Relaxed structures: P63/mmc GaS(0001) on P63mc InN(0001)A

4 cells of GaS(0001) on 4 of InN(0001)A, with [1-210] along [11-20]; the film is strained by −1.1% and −1.1% in the plane and +0.9% along its normal. The learned potential PET-MAD placed the film on the substrate, for up to three pairs of terminations. DFT then relaxed up to 6 Å on each side of the interface, with the rest of the substrate held and the rest of the film rigid, and the same atoms of each slab alone.

The strained slab of P63/mmc GaS(0001) alone (24 Ga and 24 S atoms), relaxed in r2SCAN+rVV10:
48
Lattice="7.0808 0 0 -3.5404 6.1322 0 0 0 33.6" pbc="T T F"
S 3.523 0.018 6.682
S 7.064 0.017 6.68
S 1.753 3.083 6.68
S 5.294 3.083 6.678
Ga 1.753 1.04 7.776
Ga 5.295 1.04 7.776
Ga -0.016 4.105 7.775
Ga 3.525 4.104 7.775
Ga 1.757 1.039 10.217
Ga 5.298 1.038 10.217
Ga -0.013 4.104 10.218
Ga 3.528 4.104 10.218
S 3.527 0.017 11.309
S 7.067 0.017 11.309
S 1.756 3.084 11.309
S 5.297 3.084 11.309
S 1.757 1.039 14.49
S 5.297 1.039 14.49
S -0.014 4.105 14.49
S 3.527 4.105 14.49
Ga 3.527 0.017 15.581
Ga 7.067 0.017 15.581
Ga 1.757 3.083 15.581
Ga 5.297 3.083 15.581
Ga 3.527 0.017 18.019
Ga 7.067 0.017 18.019
Ga 1.756 3.084 18.019
Ga 5.297 3.084 18.019
S 1.756 1.039 19.11
S 5.297 1.039 19.11
S -0.014 4.106 19.11
S 3.526 4.106 19.11
S 3.526 0.017 22.291
S 7.066 0.017 22.291
S 1.756 3.083 22.291
S 5.296 3.083 22.291
Ga 1.757 1.04 23.382
Ga 5.298 1.04 23.382
Ga -0.013 4.106 23.382
Ga 3.527 4.106 23.382
Ga 1.753 1.04 25.826
Ga 5.294 1.04 25.826
Ga -0.017 4.106 25.826
Ga 3.524 4.106 25.826
S 3.523 0.018 26.922
S 7.064 0.018 26.922
S 1.753 3.084 26.922
S 5.293 3.084 26.922

The interface (24 Ga, 32 In, 32 N and 24 S atoms), relaxed in r2SCAN+rVV10:
112
Lattice="7.0808 0 0 -3.5404 6.1322 0 0 0 60.48" pbc="T T F"
In 5.3 1.017 7.422
N 5.31 1.019 9.614
N 1.77 1.018 9.828
N -0.001 4.084 9.823
N 3.542 4.084 9.828
In -1.77 5.106 10.236
In 0.01 2.048 10.29
In 3.529 2.047 10.294
In 1.77 5.094 10.292
N -0.009 2.038 12.491
N 3.55 2.038 12.494
N -1.771 5.11 12.477
N 1.77 5.12 12.493
In 1.77 1.017 13.111
In 5.311 1.021 13.142
In -0.004 4.089 13.111
In 3.544 4.089 13.111
N 1.77 1.022 15.299
N 5.311 1.022 15.299
N 0 4.088 15.299
N 3.54 4.088 15.299
In 0 2.044 15.994
In 3.54 2.044 15.994
In -1.77 5.11 15.994
In 1.77 5.11 15.994
N 0 2.044 18.161
N 3.54 2.044 18.161
N -1.77 5.11 18.161
N 1.77 5.11 18.161
In 1.77 1.022 18.855
In 5.311 1.022 18.855
In 0 4.088 18.855
In 3.54 4.088 18.855
N 1.77 1.022 21.022
N 5.311 1.022 21.022
N 0 4.088 21.022
N 3.54 4.088 21.022
In 0 2.044 21.717
In 3.54 2.044 21.717
In -1.77 5.11 21.717
In 1.77 5.11 21.717
N 0 2.044 23.884
N 3.54 2.044 23.884
N -1.77 5.11 23.884
N 1.77 5.11 23.884
In 1.77 1.022 24.578
In 5.311 1.022 24.578
In 0 4.088 24.578
In 3.54 4.088 24.578
N 5.315 1.02 26.714
N 1.774 1.032 26.759
N 0.015 4.08 26.759
N 3.534 4.081 26.759
In -1.765 5.108 27.345
In -0.034 2.021 27.468
In 3.582 2.021 27.467
In 1.775 5.152 27.468
N -0.03 2.019 29.632
N 3.591 2.015 29.63
N -1.763 5.107 29.601
N 1.778 5.15 29.631
In 1.78 1.063 29.972
In 0.044 4.064 29.976
In 3.511 4.06 29.972
S 5.345 1.008 32.733
S 1.804 1.007 32.892
S 0.034 4.074 32.892
S 3.575 4.074 32.891
Ga -0.027 1.994 33.941
Ga 3.632 1.996 33.939
Ga 1.805 5.167 33.941
Ga -1.739 5.098 33.98
Ga 0.033 2.023 36.377
Ga 3.586 2.025 36.378
Ga -1.732 5.094 36.4
Ga 1.81 5.102 36.377
S 1.811 1.005 37.466
S 5.351 1.005 37.466
S 0.041 4.071 37.466
S 3.581 4.071 37.466
S 0.041 2.027 40.646
S 3.581 2.027 40.646
S -1.729 5.093 40.646
S 1.811 5.093 40.646
Ga 1.811 1.005 41.738
Ga 5.352 1.005 41.738
Ga 0.041 4.071 41.738
Ga 3.581 4.071 41.738
Ga 1.811 1.005 44.175
Ga 5.351 1.005 44.175
Ga 0.041 4.071 44.175
Ga 3.581 4.071 44.175
S 0.041 2.027 45.267
S 3.581 2.027 45.267
S -1.73 5.093 45.267
S 1.811 5.093 45.267
S 1.81 1.004 48.447
S 5.351 1.004 48.447
S 0.04 4.071 48.447
S 3.58 4.071 48.447
Ga 0.041 2.028 49.539
Ga 3.582 2.028 49.539
Ga -1.729 5.094 49.539
Ga 1.812 5.094 49.539
Ga 0.038 2.027 51.983
Ga 3.578 2.027 51.983
Ga -1.732 5.093 51.983
Ga 1.808 5.093 51.983
S 1.808 1.006 53.078
S 5.348 1.006 53.078
S 0.037 4.072 53.078
S 3.578 4.072 53.078
